Relaxed structures from a DFT study of Mo on Ta's site at the top of the slip by 1/2[1-11] on (110) in Ta (Im-3m)

They can include metastable forms and reference structures, such as a clean host or a free molecule. Learned potentials proposed many of the starting structures, and made any amorphous part.

A guest at one site (MoTa107), relaxed in r2SCAN with the slip held:
108
Lattice="7.6326 -5.3971 0 1.9081 10.7941 0 -1.4311 0 21.1746" pbc="T T T"
Ta 5.723 -4.049 1.095
Ta 1.909 -1.349 1.095
Ta 4.77 -1.348 1.09
Ta 7.633 -1.35 1.091
Ta 6.677 1.347 1.096
Ta 0.956 1.35 1.093
Ta 3.817 1.352 1.095
Ta 2.863 4.049 1.096
Ta 5.724 4.048 1.096
Ta 8.586 4.045 1.093
Ta 1.908 6.744 1.092
Ta 4.77 6.748 1.09
Ta 3.816 -2.698 3.428
Ta 6.686 -2.698 3.43
Ta 0.001 0 3.438
Ta 2.861 0.01 3.429
Ta 5.724 -0.002 3.438
Ta 1.906 2.7 3.445
Ta 4.77 2.698 3.441
Ta 7.636 2.698 3.446
Ta 0.953 5.397 3.437
Ta 3.816 5.399 3.438
Ta 6.68 5.387 3.43
Ta 2.855 8.094 3.432
Ta 5.714 -4.045 5.727
Ta 1.919 -1.352 5.728
Ta 4.771 -1.353 5.753
Ta 7.636 -1.357 5.756
Ta 0.945 1.341 5.778
Ta 6.676 1.335 5.762
Ta 3.813 1.352 5.762
Ta 5.728 4.045 5.761
Ta 2.864 4.062 5.763
Ta 8.596 4.055 5.779
Ta 1.906 6.755 5.757
Ta 4.769 6.751 5.753
Ta 6.701 -2.815 8.092
Ta 3.816 -2.7 8.097
Ta 5.71 -0.069 8.106
Mo 0 0.002 8.078
Ta 2.829 0.025 8.083
Ta 1.931 2.742 8.106
Ta 4.77 2.698 8.108
Ta 7.611 2.657 8.108
Ta 0.954 5.397 8.108
Ta 6.711 5.372 8.081
Ta 3.83 5.464 8.105
Ta 2.84 8.212 8.093
Ta 5.252 -2.684 10.569
Ta 1.41 -0.005 10.563
Ta 4.27 0.001 10.572
Ta 7.147 0.018 10.585
Ta 0.48 2.716 10.582
Ta 3.339 2.689 10.589
Ta 6.199 2.708 10.589
Ta 2.394 5.377 10.585
Ta 5.271 5.401 10.57
Ta 8.131 5.398 10.56
Ta 1.429 8.074 10.584
Ta 4.288 8.084 10.57
Ta 3.338 -1.356 12.927
Ta 6.199 -1.346 12.927
Ta 2.381 1.339 12.924
Ta 5.243 1.349 12.929
Ta -0.477 1.352 12.921
Ta 1.432 4.046 12.926
Ta 4.296 4.05 12.928
Ta 7.161 4.059 12.922
Ta 0.476 6.748 12.927
Ta 3.342 6.742 12.927
Ta 6.204 6.753 12.927
Ta 2.387 9.442 12.921
Ta 5.25 -2.697 15.243
Ta 1.431 -0.003 15.245
Ta 4.293 -0.001 15.246
Ta 7.155 0.002 15.247
Ta 0.481 2.696 15.246
Ta 3.341 2.696 15.248
Ta 6.198 2.702 15.247
Ta 2.386 5.396 15.247
Ta 5.248 5.399 15.246
Ta 8.109 5.399 15.245
Ta 1.427 8.097 15.244
Ta 4.292 8.094 15.243
Ta 3.339 -1.349 17.589
Ta 6.204 -1.348 17.589
Ta -0.476 1.348 17.588
Ta 2.385 1.347 17.59
Ta 5.248 1.351 17.592
Ta 1.432 4.047 17.59
Ta 4.291 4.048 17.591
Ta 7.155 4.049 17.589
Ta 0.477 6.746 17.588
Ta 3.338 6.746 17.589
Ta 6.202 6.749 17.588
Ta 2.385 9.443 17.587
Ta 5.248 -2.7 19.928
Ta 1.43 -0.001 19.929
Ta 4.294 0.002 19.929
Ta 7.154 0.001 19.928
Ta 0.477 2.698 19.928
Ta 3.34 2.699 19.93
Ta 6.201 2.699 19.93
Ta 2.385 5.396 19.929
Ta 5.249 5.398 19.929
Ta 8.109 5.396 19.928
Ta 1.43 8.096 19.929
Ta 4.294 8.095 19.924

A guest at one site (MoTa107), relaxed in r2SCAN with the slip held:
108
Lattice="7.6326 -5.3971 0 1.9081 10.7941 0 -1.4311 0 21.1746" pbc="T T T"
Ta 5.727 -4.056 1.09
Ta 1.902 -1.349 1.09
Ta 4.771 -1.35 1.089
Ta 7.639 -1.348 1.09
Ta 0.954 1.35 1.102
Ta 6.676 1.345 1.096
Ta 3.815 1.357 1.09
Ta 2.858 4.044 1.104
Ta 5.724 4.047 1.097
Ta 8.59 4.052 1.104
Ta 1.909 6.747 1.097
Ta 4.773 6.75 1.096
Ta 3.818 -2.697 3.438
Ta 6.658 -2.688 3.407
Ta 2.882 -0.011 3.406
Ta 5.724 -0.002 3.438
Ta 4.765 2.696 3.441
Ta 7.63 2.693 3.434
Ta 0.953 5.391 3.442
Ta 3.819 5.403 3.434
Ta 6.683 5.399 3.441
Ta 2.864 8.103 3.441
Ta 0.02 0.027 3.48
Ta 1.888 2.672 3.481
Ta 5.772 -4.048 5.745
Ta 7.649 -1.404 5.75
Mo 0.954 1.349 5.747
Ta 3.769 1.349 5.745
Ta 6.672 1.339 5.749
Ta 8.568 4.019 5.747
Ta 2.881 4.077 5.748
Ta 4.777 6.756 5.749
Ta 4.77 -1.35 5.755
Ta 1.892 -1.294 5.75
Ta 5.724 4.047 5.754
Ta 1.908 6.747 5.755
Ta 0.017 0.029 8.045
Ta 1.892 2.671 8.045
Ta 3.809 -2.705 8.098
Ta 6.656 -2.688 8.117
Ta 2.886 -0.011 8.116
Ta 5.731 0.005 8.098
Ta 4.765 2.692 8.089
Ta 7.631 2.697 8.1
Ta 0.955 5.385 8.092
Ta 3.817 5.398 8.099
Ta 6.684 5.402 8.089
Ta 2.861 8.11 8.093
Ta 5.24 -2.699 10.593
Ta 1.431 0.002 10.568
Ta 4.301 0.003 10.593
Ta 7.158 0.001 10.58
Ta 0.478 2.696 10.569
Ta 3.332 2.696 10.558
Ta 6.201 2.699 10.579
Ta 2.384 5.398 10.581
Ta 5.248 5.399 10.579
Ta 8.118 5.398 10.558
Ta 1.431 8.093 10.582
Ta 4.289 8.094 10.58
Ta 6.203 -1.351 12.931
Ta 3.338 -1.348 12.931
Ta -0.476 1.347 12.924
Ta 2.385 1.351 12.922
Ta 5.247 1.352 12.93
Ta 1.431 4.046 12.926
Ta 4.292 4.047 12.923
Ta 7.156 4.049 12.925
Ta 0.478 6.746 12.931
Ta 3.338 6.746 12.93
Ta 6.202 6.746 12.93
Ta 2.385 9.446 12.925
Ta 5.247 -2.699 15.249
Ta 1.431 0.001 15.244
Ta 4.293 0 15.248
Ta 0.478 2.697 15.246
Ta 3.34 2.699 15.244
Ta 6.202 2.698 15.248
Ta 2.386 5.397 15.248
Ta 5.247 5.397 15.246
Ta 8.108 5.397 15.246
Ta 1.431 8.096 15.247
Ta 4.292 8.096 15.249
Ta 7.157 -0.002 15.25
Ta 6.202 -1.351 17.594
Ta 3.339 -1.349 17.588
Ta 2.384 1.349 17.592
Ta 5.249 1.35 17.591
Ta -0.477 1.35 17.591
Ta 1.433 4.048 17.592
Ta 4.294 4.048 17.59
Ta 7.154 4.047 17.591
Ta 0.477 6.746 17.591
Ta 3.338 6.745 17.591
Ta 6.202 6.747 17.593
Ta 2.384 9.447 17.592
Ta 5.246 -2.697 19.935
Ta 1.432 -0.001 19.934
Ta 4.295 0.001 19.922
Ta 7.157 0.001 19.931
Ta 0.478 2.7 19.933
Ta 3.34 2.699 19.93
Ta 6.202 2.698 19.934
Ta 2.385 5.397 19.934
Ta 5.247 5.395 19.93
Ta 8.108 5.396 19.934
Ta 1.43 8.095 19.93
Ta 4.292 8.094 19.922

A guest at one site (MoTa107), relaxed in r2SCAN with the slip held:
108
Lattice="7.6326 -5.3971 0 1.9081 10.7941 0 -1.4311 0 21.1746" pbc="T T T"
Ta 5.705 -4.035 1.066
Ta 1.927 -1.362 1.066
Ta 7.632 -1.357 1.099
Ta 4.77 -1.349 1.096
Ta 0.936 1.323 1.14
Ta 3.809 1.348 1.099
Ta 6.676 1.345 1.093
Ta 2.865 4.053 1.093
Ta 5.731 4.05 1.099
Ta 8.605 4.073 1.141
Ta 4.771 6.747 1.096
Ta 1.908 6.754 1.098
Ta 6.693 -2.753 3.43
Ta 3.816 -2.698 3.43
Mo 0 0.001 3.431
Ta 2.808 -0.006 3.431
Ta 5.716 -0.012 3.432
Ta 1.928 2.728 3.433
Ta 4.771 2.699 3.431
Ta 7.613 2.669 3.432
Ta 0.954 5.397 3.432
Ta 3.825 5.409 3.433
Ta 6.733 5.403 3.431
Ta 2.848 8.149 3.431
Ta 7.633 -1.354 5.741
Ta 4.769 -1.35 5.746
Ta 0.936 1.323 5.701
Ta 3.811 1.348 5.741
Ta 6.677 1.346 5.748
Ta 5.729 4.049 5.741
Ta 2.864 4.052 5.749
Ta 8.606 4.074 5.701
Ta 4.771 6.747 5.746
Ta 1.908 6.751 5.74
Ta 5.705 -4.033 5.772
Ta 1.928 -1.364 5.772
Ta 3.816 -2.7 8.095
Ta 6.685 -2.698 8.098
Ta 0 0 8.085
Ta 2.86 0.004 8.097
Ta 5.723 -0.003 8.093
Ta 1.905 2.698 8.085
Ta 4.771 2.699 8.09
Ta 7.636 2.7 8.084
Ta 0.953 5.397 8.092
Ta 3.817 5.399 8.093
Ta 6.681 5.393 8.097
Ta 2.857 8.095 8.099
Ta 5.249 -2.698 10.581
Ta 1.429 0 10.577
Ta 4.293 0 10.581
Ta 7.155 0.002 10.579
Ta 0.481 2.7 10.577
Ta 3.34 2.697 10.576
Ta 6.2 2.699 10.577
Ta 2.386 5.396 10.58
Ta 5.247 5.397 10.582
Ta 8.112 5.397 10.579
Ta 1.426 8.094 10.577
Ta 4.294 8.096 10.582
Ta 3.34 -1.349 12.93
Ta 6.202 -1.349 12.93
Ta -0.476 1.35 12.93
Ta 2.386 1.349 12.928
Ta 5.247 1.348 12.93
Ta 1.432 4.048 12.929
Ta 4.293 4.048 12.929
Ta 7.154 4.048 12.931
Ta 0.477 6.747 12.928
Ta 3.339 6.746 12.93
Ta 6.201 6.747 12.93
Ta 2.385 9.445 12.928
Ta 4.294 0 15.25
Ta 7.155 0 15.248
Ta 0.478 2.699 15.25
Ta 3.34 2.698 15.249
Ta 2.384 5.396 15.249
Ta 8.11 5.397 15.25
Ta 4.292 8.096 15.245
Ta 5.248 -2.7 15.251
Ta 1.43 0 15.25
Ta 6.2 2.698 15.25
Ta 5.249 5.397 15.251
Ta 1.43 8.098 15.25
Ta 3.34 -1.349 17.585
Ta 6.203 -1.347 17.593
Ta 5.247 1.349 17.595
Ta -0.476 1.35 17.596
Ta 2.386 1.351 17.593
Ta 1.432 4.047 17.595
Ta 4.292 4.046 17.593
Ta 7.155 4.047 17.596
Ta 0.476 6.745 17.593
Ta 3.338 6.746 17.585
Ta 6.201 6.747 17.598
Ta 2.386 9.444 17.597
Ta 5.255 -2.698 19.927
Ta 1.429 0.008 19.928
Ta 4.291 -0.004 19.932
Ta 7.156 0 19.935
Ta 0.473 2.693 19.942
Ta 3.339 2.699 19.936
Ta 6.205 2.703 19.942
Ta 2.388 5.401 19.932
Ta 5.249 5.389 19.928
Ta 8.11 5.397 19.942
Ta 1.423 8.095 19.927
Ta 4.293 8.096 19.927

A guest at one site (MoTa107), relaxed in r2SCAN with the slip held:
108
Lattice="7.6326 -5.3971 0 1.9081 10.7941 0 -1.4311 0 21.1746" pbc="T T T"
Ta 5.785 -4.044 1.091
Ta 7.649 -1.407 1.09
Ta 1.892 -1.291 1.091
Ta 4.771 -1.35 1.09
Mo 0.954 1.349 1.091
Ta 3.756 1.345 1.091
Ta 6.67 1.336 1.088
Ta 5.724 4.048 1.09
Ta 8.565 4.016 1.09
Ta 2.884 4.079 1.091
Ta 1.908 6.747 1.09
Ta 4.778 6.759 1.089
Ta 3.817 -2.699 3.426
Ta 0.017 0.025 3.382
Ta 5.723 -0.001 3.426
Ta 1.891 2.675 3.382
Ta 4.764 2.696 3.423
Ta 7.629 2.694 3.429
Ta 0.954 5.39 3.423
Ta 3.819 5.402 3.43
Ta 6.685 5.399 3.423
Ta 2.863 8.104 3.423
Ta 6.661 -2.686 3.456
Ta 2.88 -0.012 3.456
Ta 4.771 -1.349 5.75
Ta 6.676 1.345 5.745
Ta 0.954 1.35 5.736
Ta 3.813 1.357 5.749
Ta 2.858 4.044 5.737
Ta 5.724 4.047 5.742
Ta 8.59 4.052 5.737
Ta 1.908 6.747 5.743
Ta 4.773 6.75 5.745
Ta 5.727 -4.057 5.75
Ta 1.902 -1.349 5.751
Ta 7.64 -1.348 5.751
Ta 3.816 -2.701 8.101
Ta 6.678 -2.699 8.093
Ta 0 0 8.092
Ta 2.863 0 8.092
Ta 5.726 -0.001 8.102
Ta 1.908 2.701 8.092
Ta 4.771 2.699 8.094
Ta 7.633 2.7 8.093
Ta 0.955 5.401 8.096
Ta 3.816 5.397 8.092
Ta 6.677 5.394 8.095
Ta 2.861 8.095 8.095
Ta 5.247 -2.698 10.582
Ta 1.43 -0.001 10.578
Ta 4.294 0.001 10.581
Ta 7.157 0 10.585
Ta 0.478 2.697 10.581
Ta 3.339 2.7 10.58
Ta 6.204 2.699 10.58
Ta 2.386 5.396 10.581
Ta 5.246 5.398 10.58
Ta 8.108 5.396 10.582
Ta 1.431 8.095 10.581
Ta 4.292 8.097 10.583
Ta 6.202 -1.351 12.934
Ta 3.339 -1.348 12.927
Ta -0.477 1.349 12.932
Ta 2.385 1.349 12.932
Ta 5.249 1.35 12.931
Ta 1.432 4.047 12.932
Ta 4.293 4.048 12.929
Ta 7.154 4.047 12.931
Ta 0.478 6.746 12.931
Ta 3.338 6.745 12.931
Ta 6.202 6.747 12.933
Ta 2.384 9.447 12.932
Ta 4.294 0.001 15.243
Ta 4.293 8.095 15.243
Ta 5.246 -2.697 15.255
Ta 1.432 -0.001 15.255
Ta 7.157 0.001 15.251
Ta 0.478 2.699 15.254
Ta 3.34 2.7 15.251
Ta 6.201 2.698 15.253
Ta 2.386 5.397 15.254
Ta 5.247 5.396 15.25
Ta 8.109 5.396 15.254
Ta 1.43 8.094 15.251
Ta 3.34 -1.348 17.59
Ta 6.209 -1.348 17.59
Ta -0.477 1.349 17.604
Ta 5.244 1.346 17.594
Ta 2.383 1.358 17.59
Ta 1.427 4.044 17.605
Ta 4.293 4.048 17.597
Ta 7.159 4.051 17.604
Ta 0.478 6.746 17.598
Ta 6.203 6.737 17.59
Ta 3.343 6.75 17.595
Ta 2.377 9.443 17.59
Ta 5.227 -2.685 19.901
Ta 1.451 -0.014 19.902
Ta 4.293 0 19.932
Ta 7.155 -0.007 19.937
Ta 3.332 2.697 19.938
Ta 6.199 2.694 19.929
Ta 2.388 5.402 19.93
Ta 5.255 5.399 19.937
Ta 1.432 8.103 19.937
Ta 4.294 8.096 19.932
Ta 0.458 2.672 19.98
Ta 8.128 5.423 19.98

A guest at one site (MoTa107), relaxed in r2SCAN with the slip held:
108
Lattice="7.6326 -5.3971 0 1.9081 10.7941 0 -1.4311 0 21.1746" pbc="T T T"
Ta 1.927 -1.324 1.04
Ta 3.798 1.323 1.039
Ta 5.725 -4.048 1.084
Ta 4.79 -1.363 1.116
Ta 7.632 -1.349 1.085
Ta 6.671 1.347 1.081
Ta 0.935 1.364 1.116
Ta 2.862 4.04 1.082
Ta 5.728 4.053 1.087
Ta 8.594 4.051 1.081
Ta 1.904 6.741 1.087
Ta 4.771 6.754 1.081
Ta 3.809 -2.699 3.432
Ta 6.679 -2.698 3.432
Ta 0.003 -0.008 3.432
Ta 2.862 0 3.419
Ta 5.722 0.009 3.432
Ta 1.916 2.698 3.432
Ta 4.768 2.695 3.417
Ta 7.633 2.699 3.425
Ta 0.951 5.393 3.428
Ta 3.816 5.397 3.424
Ta 6.681 5.401 3.427
Ta 2.865 8.1 3.418
Ta 1.908 -1.351 5.744
Ta 4.771 -1.351 5.743
Ta 0.954 1.35 5.744
Ta 3.818 1.35 5.744
Ta 6.679 1.351 5.747
Ta 2.863 4.048 5.747
Ta 5.724 4.048 5.745
Ta 8.586 4.048 5.747
Ta 1.908 6.746 5.745
Ta 4.769 6.745 5.747
Ta 5.723 -4.048 5.754
Ta 7.634 -1.348 5.754
Ta 3.814 -2.698 8.095
Ta 6.68 -2.698 8.1
Ta 0.001 0.002 8.095
Ta 2.863 -0.001 8.098
Ta 5.723 -0.001 8.096
Ta 1.91 2.697 8.096
Ta 4.773 2.698 8.096
Ta 7.632 2.699 8.097
Ta 0.954 5.397 8.098
Ta 3.816 5.396 8.098
Ta 6.678 5.398 8.097
Ta 2.86 8.096 8.098
Ta 5.246 -2.699 10.58
Ta 1.43 0.001 10.582
Ta 4.292 -0.002 10.585
Ta 7.156 -0.001 10.583
Ta 0.479 2.698 10.585
Ta 3.342 2.699 10.582
Ta 6.202 2.698 10.583
Ta 2.386 5.398 10.582
Ta 5.247 5.397 10.583
Ta 8.111 5.398 10.585
Ta 1.429 8.096 10.584
Ta 4.292 8.097 10.584
Ta 3.339 -1.35 12.936
Ta 6.203 -1.349 12.926
Ta 5.248 1.349 12.933
Ta -0.478 1.351 12.937
Ta 2.386 1.351 12.936
Ta 1.433 4.049 12.933
Ta 4.294 4.048 12.935
Ta 7.155 4.046 12.933
Ta 0.478 6.746 12.936
Ta 3.338 6.746 12.934
Ta 6.2 6.745 12.926
Ta 2.384 9.444 12.936
Ta 5.247 -2.699 15.248
Ta 4.29 0.008 15.248
Ta 0.485 2.699 15.248
Ta 8.112 5.389 15.248
Ta 4.286 8.096 15.248
Ta 1.431 0 15.261
Ta 7.153 -0.004 15.253
Ta 3.337 2.694 15.263
Ta 6.201 2.698 15.255
Ta 2.386 5.397 15.256
Ta 5.25 5.401 15.253
Ta 1.434 8.099 15.263
Ta 3.359 -1.364 17.564
Ta 6.201 -1.349 17.596
Ta 2.366 1.324 17.64
Ta 5.24 1.347 17.599
Ta -0.497 1.363 17.565
Ta 1.431 4.04 17.599
Ta 4.298 4.053 17.593
Ta 7.163 4.05 17.6
Ta 0.473 6.741 17.593
Ta 6.202 6.746 17.595
Ta 3.34 6.754 17.599
Ta 2.404 9.471 17.641
Ta 5.247 -2.699 19.927
Mo 1.431 0 19.927
Ta 4.23 -0.006 19.927
Ta 7.146 -0.011 19.927
Ta 0.494 2.64 19.928
Ta 3.362 2.73 19.927
Ta 6.201 2.699 19.927
Ta 2.385 5.397 19.927
Ta 5.257 5.408 19.927
Ta 8.173 5.403 19.928
Ta 1.408 8.064 19.928
Ta 4.277 8.154 19.927
